Relaxed crystal structures

NaBa2ZrN3 (P4/nmm), relaxed in r2SCAN:
{"group": "P4/nmm", "origin": 2, "cell": {"a": 4.122, "c": 15.601}, "sites": [["Ba", "2c", 0.25, 0.25, 0.6971], ["Ba", "2c", 0.25, 0.25, 0.1516], ["Na", "2a", 0.75, 0.25, 0], ["Zr", "2c", 0.25, 0.25, 0.452], ["N", "2b", 0.75, 0.25, 0.5], ["N", "2c", 0.25, 0.25, 0.3238], ["N", "2c", 0.25, 0.25, 0.8908]]}
